Relaxed crystal structures

Ta8Os3Ir5Be3Al3Sn5 (R3m), relaxed in r2SCAN:
{"group": "R3m", "cell": {"a": 8.681, "c": 21.429}, "sites": [["Sn", "3a", 0, 0, 0], ["Al", "9b", 0.4957, 0.5043, 0.0004], ["Sn", "3a", 0, 0, 0.5047], ["Sn", "9b", 0.5024, 0.4976, 0.5067], ["Ir", "3a", 0, 0, 0.1248], ["Ir", "9b", 0.5016, 0.4984, 0.1239], ["Ir", "3a", 0, 0, 0.6345], ["Os", "9b", 0.5004, 0.4996, 0.6321], ["Ta", "3a", 0, 0, 0.2575], ["Ta", "9b", 0.4991, 0.5009, 0.2519], ["Ta", "3a", 0, 0, 0.7555], ["Ta", "9b", 0.5032, 0.4968, 0.7524], ["Be", "9b", 0.4909, 0.5091, 0.3708]]}

Mg3Ta8Os3Ir5Al3Sn5 (R3m), relaxed in r2SCAN:
{"group": "R3m", "cell": {"a": 8.809, "c": 21.618}, "sites": [["Sn", "3a", 0, 0, 0], ["Al", "9b", 0.4936, 0.5064, 0.0046], ["Sn", "3a", 0, 0, 0.5129], ["Sn", "9b", 0.5047, 0.4953, 0.5156], ["Ir", "3a", 0, 0, 0.1284], ["Ir", "9b", 0.5016, 0.4984, 0.132], ["Ir", "3a", 0, 0, 0.6406], ["Os", "9b", 0.5018, 0.4982, 0.6391], ["Ta", "3a", 0, 0, 0.2651], ["Ta", "9b", 0.498, 0.502, 0.2573], ["Ta", "3a", 0, 0, 0.7656], ["Ta", "9b", 0.508, 0.492, 0.7603], ["Mg", "9b", 0.4973, 0.5027, 0.3833]]}

Li2Ta5Ru3Ir3Al2Sn3 (C2), relaxed in r2SCAN:
{"group": "C2", "cell": {"a": 13.825, "b": 6.169, "c": 9.797, "beta": 134.71}, "sites": [["Ru", "2a", 0, 0, 0], ["Ir", "2a", 0, 0.4805, 0], ["Li", "4c", 0.2018, -0.0106, 0.8048], ["Ir", "4c", 0.2093, 0.4876, 0.8144], ["Ru", "4c", 0.4102, 0.4941, 0.6116], ["Al", "4c", 0.0973, 0.2469, 0.8908], ["Sn", "4c", 0.2061, 0.7344, 0.3163], ["Sn", "2b", 0, 0.7311, 0.5], ["Ta", "4c", 0.0975, 0.7329, 0.8939], ["Ta", "4c", 0.1977, 0.2391, 0.303], ["Ta", "2b", 0, 0.2469, 0.5]]}

Li2Ta5Ru3Ir3Al2Sn3 (Imm2), relaxed in r2SCAN:
{"group": "Imm2", "cell": {"a": 4.379, "b": 4.378, "c": 31.028}, "sites": [["Ru", "2a", 0, 0, 0], ["Ru", "2a", 0, 0, 0.4999], ["Al", "2b", 0, 0.5, 0.0517], ["Ta", "2b", 0, 0.5, 0.5499], ["Ru", "2a", 0, 0, 0.5991], ["Li", "2a", 0, 0, 0.098], ["Sn", "2b", 0, 0.5, 0.6503], ["Ta", "2b", 0, 0.5, 0.1505], ["Ir", "2a", 0, 0, 0.2009], ["Sn", "2b", 0, 0.5, 0.2504], ["Ta", "2b", 0, 0.5, 0.7499], ["Ir", "2a", 0, 0, 0.8009], ["Sn", "2b", 0, 0.5, 0.8496], ["Ta", "2b", 0, 0.5, 0.3499], ["Ir", "2a", 0, 0, 0.4009], ["Li", "2a", 0, 0, 0.9032], ["Al", "2b", 0, 0.5, 0.4508], ["Ta", "2b", 0, 0.5, 0.9528]]}

Li2Ta5Os3Ir3Al2Sn3 (C2), relaxed in r2SCAN:
{"group": "C2", "cell": {"a": 13.848, "b": 6.19, "c": 9.816, "beta": 134.63}, "sites": [["Os", "2a", 0, 0, 0], ["Ir", "2a", 0, 0.48, 0], ["Li", "4c", 0.2005, -0.0119, 0.8037], ["Ir", "4c", 0.2097, 0.4872, 0.8142], ["Os", "4c", 0.4113, 0.4937, 0.613], ["Al", "4c", 0.0982, 0.248, 0.8918], ["Sn", "4c", 0.2058, 0.7327, 0.3146], ["Sn", "2b", 0, 0.7263, 0.5], ["Ta", "4c", 0.0984, 0.7322, 0.8952], ["Ta", "4c", 0.1985, 0.2394, 0.3041], ["Ta", "2b", 0, 0.2451, 0.5]]}

Li3Ta8Os3Ir5Sn5Ge3 (Pmm2), relaxed in r2SCAN:
{"group": "Pmm2", "cell": {"a": 4.363, "b": 4.353, "c": 24.671}, "sites": [["Ir", "1a", 0, 0, 0], ["Ge", "1b", 0, 0.5, 0.0588], ["Ta", "1c", 0.5, 0, 0.0587], ["Os", "1d", 0.5, 0.5, 0.1206], ["Li", "1a", 0, 0, 0.1211], ["Ge", "1c", 0.5, 0, 0.1818], ["Ta", "1b", 0, 0.5, 0.182], ["Os", "1a", 0, 0, 0.2432], ["Li", "1d", 0.5, 0.5, 0.2431], ["Ge", "1b", 0, 0.5, 0.3053], ["Ta", "1c", 0.5, 0, 0.3042], ["Os", "1d", 0.5, 0.5, 0.3662], ["Li", "1a", 0, 0, 0.3642], ["Sn", "1c", 0.5, 0, 0.433], ["Ta", "1b", 0, 0.5, 0.432], ["Ir", "1a", 0, 0, 0.4954], ["Sn", "1b", 0, 0.5, 0.5585], ["Ta", "1c", 0.5, 0, 0.5585], ["Ir", "1d", 0.5, 0.5, 0.6216], ["Sn", "1c", 0.5, 0, 0.6847], ["Ta", "1b", 0, 0.5, 0.6846], ["Ir", "1a", 0, 0, 0.7477], ["Sn", "1b", 0, 0.5, 0.8111], ["Ta", "1c", 0.5, 0, 0.8106], ["Ir", "1d", 0.5, 0.5, 0.8739], ["Sn", "1c", 0.5, 0, 0.9358], ["Ta", "1b", 0, 0.5, 0.938]]}

SnSiO4 (I41md), relaxed in r2SCAN:
{"group": "I4_1md", "cell": {"a": 6.367, "c": 5.887}, "sites": [["Sn", "4a", 0, 0, 0], ["Si", "4a", 0, 0, 0.5042], ["O", "8b", 0, 0.3133, 0.9701], ["O", "8b", 0, 0.3081, 0.5285]]}

SnSiO4 (Cc), relaxed in r2SCAN:
{"group": "Cc", "cell": {"a": 5.831, "b": 9.293, "c": 5.368, "beta": 121.82}, "sites": [["Sn", "4a", 0, 0.127, 0], ["Si", "4a", 0.0083, 0.3915, 0.5296], ["O", "4a", 0.124, 0.4742, 0.2993], ["O", "4a", 0.1869, 0.0343, 0.8101], ["O", "4a", 0.294, 0.2902, 0.6666], ["O", "4a", 0.3721, 0.2153, 0.1888]]}

Li3Ta8Ir8Al3Sn5 (Pmm2), relaxed in r2SCAN:
{"group": "Pmm2", "cell": {"a": 4.348, "b": 17.489, "c": 6.177}, "sites": [["Al", "1a", 0, 0, 0], ["Ta", "1a", 0, 0, 0.5022], ["Ir", "1c", 0.5, 0, 0.7551], ["Li", "1c", 0.5, 0, 0.2526], ["Al", "2h", 0.5, 0.1255, 0.495], ["Ta", "2h", 0.5, 0.1241, 0.0051], ["Ir", "2g", 0, 0.121, 0.2542], ["Li", "2g", 0, 0.1228, 0.7448], ["Sn", "2g", 0, 0.25, 0.0009], ["Ta", "2g", 0, 0.2483, 0.4911], ["Ir", "2h", 0.5, 0.2449, 0.7414], ["Sn", "2h", 0.5, 0.3732, 0.4975], ["Ta", "2h", 0.5, 0.3744, -0.0061], ["Ir", "2g", 0, 0.3753, 0.2432], ["Sn", "1b", 0, 0.5, -0.0059], ["Ta", "1b", 0, 0.5, 0.4932], ["Ir", "1d", 0.5, 0.5, 0.7437]]}

Os2SnSi3 (C2221), relaxed in r2SCAN:
{"group": "C222_1", "cell": {"a": 10.621, "b": 8.342, "c": 8.555}, "sites": [["Os", "4a", 0.9815, 0, 0], ["Os", "4a", 0.5549, 0, 0], ["Os", "8c", 0.2543, 0.31, 0.1847], ["Sn", "8c", 0.8862, 0.2834, 0.0616], ["Si", "8c", 0.6291, 0.2782, 0.0518], ["Si", "8c", 0.1229, 0.0398, 0.2243], ["Si", "8c", 0.374, 0.0594, 0.2401]]}

Li3Ta8Ir8Al3Sn5 (Pmm2), relaxed in PBEsol:
{"group": "Pmm2", "cell": {"a": 4.329, "b": 17.416, "c": 6.151}, "sites": [["Al", "1a", 0, 0, 0], ["Ta", "1a", 0, 0, 0.5027], ["Ir", "1c", 0.5, 0, 0.7553], ["Li", "1c", 0.5, 0, 0.2524], ["Al", "2h", 0.5, 0.1255, 0.495], ["Ta", "2h", 0.5, 0.1243, 0.0053], ["Ir", "2g", 0, 0.121, 0.2545], ["Li", "2g", 0, 0.1231, 0.7453], ["Sn", "2g", 0, 0.25, 0.0013], ["Ta", "2g", 0, 0.2486, 0.4913], ["Ir", "2h", 0.5, 0.2449, 0.7415], ["Sn", "2h", 0.5, 0.3732, 0.4978], ["Ta", "2h", 0.5, 0.3744, -0.0061], ["Ir", "2g", 0, 0.3754, 0.2435], ["Sn", "1b", 0, 0.5, -0.0058], ["Ta", "1b", 0, 0.5, 0.4934], ["Ir", "1d", 0.5, 0.5, 0.7438]]}
